Relaxed structures: Ag2GeS2Te

Shear strain was applied to Ag2GeS2Te between [010] and [001]. The strain is the decrease of the right angle between them, in hundredths of a radian. Indices refer to the conventional cell of the ordered crystal (Cmc21). Only the atoms relaxed in the strained cells.

Ag2GeS2Te (Cmc21), relaxed in PBEsol+D3(BJ) (VASP):
{"group": "Cmc2_1", "cell": {"a": 11.716, "b": 7.071, "c": 6.811}, "sites": [["Ag", "8b", 0.1766, 0.1494, 0.4908], ["Ge", "4a", 0, 0.3124, 0.0556], ["S", "8b", 0.162, 0.1707, 0.1333], ["Te", "4a", 0, 0.335, 0.6688]]}

Ag2GeS2Te (Cmc21), relaxed in HISS (our DFT code):
{"group": "Cmc2_1", "cell": {"a": 12.072, "b": 7.274, "c": 6.909}, "sites": [["Ag", "8b", 0.176, 0.1465, 0.4948], ["Ge", "4a", 0, 0.318, 0.053], ["S", "8b", 0.1543, 0.181, 0.1289], ["Te", "4a", 0, 0.3435, 0.6723]]}

Ag2GeS2Te (Cmc21), relaxed in LDA (CP2K):
{"group": "Cmc2_1", "cell": {"a": 11.74, "b": 7.086, "c": 6.826}, "sites": [["Ag", "8b", 0.1775, 0.1484, 0.4909], ["Ge", "4a", 0, 0.3116, 0.0558], ["S", "8b", 0.1604, 0.1722, 0.1327], ["Te", "4a", 0, 0.3365, 0.6697]]}

Ag2GeS2Te (Cmc21), +1.5% shear strain between [010] and [001], relaxed in HSE06 (our DFT code):
{"group": "Cm", "cell": {"a": 7.297, "b": 12.103, "c": 6.942, "beta": 90.86}, "sites": [["Ag", "4b", 0.1497, 0.176, 0.5049], ["Ag", "4b", 0.3531, 0.324, 0.0063], ["Ge", "2a", 0.1836, 0.5, 0.447], ["Ge", "2a", 0.316, 0, 0.9458], ["S", "4b", 0.1775, 0.1554, 0.8702], ["S", "4b", 0.3207, 0.3449, 0.371], ["Te", "2a", 0.1563, 0.5, 0.829], ["Te", "2a", 0.342, 0, 0.328]]}

Ag2GeS2Te (Cmc21), +1.5% shear strain between [010] and [001], relaxed in PBEsol (our DFT code):
{"group": "Cm", "cell": {"a": 7.155, "b": 11.877, "c": 6.861, "beta": 90.86}, "sites": [["Ag", "4b", 0.1524, 0.1771, 0.5068], ["Ag", "4b", 0.3506, 0.323, 0.0078], ["Ge", "2a", 0.1884, 0.5, 0.4459], ["Ge", "2a", 0.3112, 0, 0.945], ["S", "4b", 0.1703, 0.1603, 0.8674], ["S", "4b", 0.3279, 0.3401, 0.3678], ["Te", "2a", 0.1615, 0.5, 0.8324], ["Te", "2a", 0.3366, 0, 0.3319]]}

Ag2GeS2Te (Cmc21), +1.5% shear strain between [010] and [001], relaxed in r2SCAN (our DFT code):
{"group": "Cm", "cell": {"a": 7.256, "b": 12.028, "c": 6.943, "beta": 90.86}, "sites": [["Ag", "4b", 0.1491, 0.1771, 0.5061], ["Ag", "4b", 0.3542, 0.3228, 0.0076], ["Ge", "2a", 0.1842, 0.5, 0.447], ["Ge", "2a", 0.3152, 0, 0.9456], ["S", "4b", 0.1759, 0.1567, 0.8686], ["S", "4b", 0.3221, 0.3436, 0.3694], ["Te", "2a", 0.1595, 0.5, 0.8299], ["Te", "2a", 0.3386, 0, 0.3288]]}

Ag2GeS2Te (Cmc21), +1.5% shear strain between [010] and [001], relaxed in PBEsol+D3(BJ) (VASP):
{"group": "Cm", "cell": {"a": 7.068, "b": 11.719, "c": 6.811, "beta": 90.86}, "sites": [["Ag", "4b", 0.1509, 0.1767, 0.5086], ["Ag", "4b", 0.3525, 0.3234, 0.0098], ["Ge", "2a", 0.1871, 0.5, 0.4449], ["Ge", "2a", 0.3122, 0, 0.9438], ["S", "4b", 0.1699, 0.1622, 0.8665], ["S", "4b", 0.3281, 0.3383, 0.3669], ["Te", "2a", 0.1642, 0.5, 0.8316], ["Te", "2a", 0.3337, 0, 0.3309]]}

Ag2GeS2Te (Cmc21), +3% shear strain between [010] and [001], relaxed in HSE06 (our DFT code):
{"group": "Cm", "cell": {"a": 7.298, "b": 12.103, "c": 6.942, "beta": 91.72}, "sites": [["Ag", "4b", 0.1508, 0.176, 0.5041], ["Ag", "4b", 0.3549, 0.3239, 0.0071], ["Ge", "2a", 0.1833, 0.5, 0.4478], ["Ge", "2a", 0.3159, 0, 0.9453], ["S", "4b", 0.1768, 0.1556, 0.8696], ["S", "4b", 0.3196, 0.345, 0.3714], ["Te", "2a", 0.1557, 0.5, 0.8297], ["Te", "2a", 0.3411, 0, 0.3275]]}

Ag2GeS2Te (Cmc21), +3% shear strain between [010] and [001], relaxed in PBEsol (our DFT code):
{"group": "Cm", "cell": {"a": 7.156, "b": 11.877, "c": 6.862, "beta": 91.72}, "sites": [["Ag", "4b", 0.1534, 0.1772, 0.5062], ["Ag", "4b", 0.3526, 0.3229, 0.0083], ["Ge", "2a", 0.188, 0.5, 0.4465], ["Ge", "2a", 0.3112, 0, 0.9446], ["S", "4b", 0.1697, 0.1604, 0.867], ["S", "4b", 0.3266, 0.3402, 0.368], ["Te", "2a", 0.1609, 0.5, 0.8329], ["Te", "2a", 0.3354, 0, 0.3318]]}

Ag2GeS2Te (Cmc21), +3% shear strain between [010] and [001], relaxed in r2SCAN (our DFT code):
{"group": "Cm", "cell": {"a": 7.256, "b": 12.028, "c": 6.943, "beta": 91.72}, "sites": [["Ag", "4b", 0.1502, 0.1772, 0.5053], ["Ag", "4b", 0.3562, 0.3228, 0.0084], ["Ge", "2a", 0.1837, 0.5, 0.4477], ["Ge", "2a", 0.3151, 0, 0.9451], ["S", "4b", 0.1752, 0.1569, 0.8681], ["S", "4b", 0.3208, 0.3438, 0.3697], ["Te", "2a", 0.1589, 0.5, 0.8307], ["Te", "2a", 0.3375, 0, 0.3284]]}

Ag2GeS2Te (Cmc21), +3% shear strain between [010] and [001], relaxed in PBEsol+D3(BJ) (VASP):
{"group": "Cm", "cell": {"a": 7.069, "b": 11.719, "c": 6.811, "beta": 91.72}, "sites": [["Ag", "4b", 0.1519, 0.1767, 0.508], ["Ag", "4b", 0.3548, 0.3234, 0.0103], ["Ge", "2a", 0.1865, 0.5, 0.4456], ["Ge", "2a", 0.3122, 0, 0.9435], ["S", "4b", 0.1694, 0.1624, 0.8661], ["S", "4b", 0.3266, 0.3385, 0.3669], ["Te", "2a", 0.1634, 0.5, 0.8321], ["Te", "2a", 0.3322, 0, 0.3307]]}

Ag2GeS2Te (Cmc21), +4.5% shear strain between [010] and [001], relaxed in HSE06 (our DFT code):
{"group": "Cm", "cell": {"a": 7.299, "b": 12.103, "c": 6.943, "beta": 92.58}, "sites": [["Ag", "4b", 0.1517, 0.1761, 0.5033], ["Ag", "4b", 0.3569, 0.3238, 0.0078], ["Ge", "2a", 0.1829, 0.5, 0.4487], ["Ge", "2a", 0.3159, 0, 0.9448], ["S", "4b", 0.1762, 0.1557, 0.869], ["S", "4b", 0.3182, 0.3452, 0.3717], ["Te", "2a", 0.1552, 0.5, 0.8305], ["Te", "2a", 0.3399, 0, 0.3271]]}

Ag2GeS2Te (Cmc21), +4.5% shear strain between [010] and [001], relaxed in PBEsol (our DFT code):
{"group": "Cm", "cell": {"a": 7.157, "b": 11.877, "c": 6.863, "beta": 92.58}, "sites": [["Ag", "4b", 0.1541, 0.1773, 0.5056], ["Ag", "4b", 0.3548, 0.3228, 0.0087], ["Ge", "2a", 0.1876, 0.5, 0.4473], ["Ge", "2a", 0.3113, 0, 0.9444], ["S", "4b", 0.1692, 0.1606, 0.8666], ["S", "4b", 0.3252, 0.3404, 0.368], ["Te", "2a", 0.1604, 0.5, 0.8335], ["Te", "2a", 0.3341, 0, 0.3317]]}

Ag2GeS2Te (Cmc21), +4.5% shear strain between [010] and [001], relaxed in r2SCAN (our DFT code):
{"group": "Cm", "cell": {"a": 7.257, "b": 12.028, "c": 6.944, "beta": 92.58}, "sites": [["Ag", "4b", 0.1511, 0.1772, 0.5044], ["Ag", "4b", 0.3585, 0.3227, 0.0091], ["Ge", "2a", 0.1831, 0.5, 0.4486], ["Ge", "2a", 0.3151, 0, 0.9448], ["S", "4b", 0.1747, 0.1571, 0.8676], ["S", "4b", 0.3193, 0.344, 0.3698], ["Te", "2a", 0.1584, 0.5, 0.8315], ["Te", "2a", 0.3362, 0, 0.3281]]}

Ag2GeS2Te (Cmc21), +4.5% shear strain between [010] and [001], relaxed in PBEsol+D3(BJ) (VASP):
{"group": "Cm", "cell": {"a": 7.07, "b": 11.719, "c": 6.812, "beta": 92.58}, "sites": [["Ag", "4b", 0.1526, 0.1768, 0.5073], ["Ag", "4b", 0.3572, 0.3233, 0.011], ["Ge", "2a", 0.1859, 0.5, 0.4464], ["Ge", "2a", 0.3125, 0, 0.9431], ["S", "4b", 0.1692, 0.1626, 0.8657], ["S", "4b", 0.3249, 0.3386, 0.3669], ["Te", "2a", 0.1632, 0.5, 0.8328], ["Te", "2a", 0.3306, 0, 0.3305]]}

Ag2GeS2Te (Cmc21), +4.5% shear strain between [010] and [001], relaxed in HISS (our DFT code):
{"group": "Cm", "cell": {"a": 7.276, "b": 12.073, "c": 6.911, "beta": 92.58}, "sites": [["Ag", "4b", 0.15, 0.176, 0.5026], ["Ag", "4b", 0.3587, 0.324, 0.0075], ["Ge", "2a", 0.1812, 0.5, 0.4495], ["Ge", "2a", 0.3174, 0, 0.9453], ["S", "4b", 0.1788, 0.1548, 0.8695], ["S", "4b", 0.3156, 0.3462, 0.3724], ["Te", "2a", 0.1544, 0.5, 0.83], ["Te", "2a", 0.3408, 0, 0.3262]]}

Ag2GeS2Te (Cmc21), +4.5% shear strain between [010] and [001], relaxed in LDA (CP2K):
{"group": "Cm", "cell": {"a": 7.088, "b": 11.743, "c": 6.825, "beta": 92.58}, "sites": [["Ag", "4b", 0.1514, 0.1777, 0.5072], ["Ag", "4b", 0.3576, 0.3224, 0.0106], ["Ge", "2a", 0.1869, 0.5, 0.4459], ["Ge", "2a", 0.3117, 0, 0.9434], ["S", "4b", 0.1706, 0.161, 0.8665], ["S", "4b", 0.3238, 0.3401, 0.3676], ["Te", "2a", 0.1617, 0.5, 0.8318], ["Te", "2a", 0.3328, 0, 0.33]]}
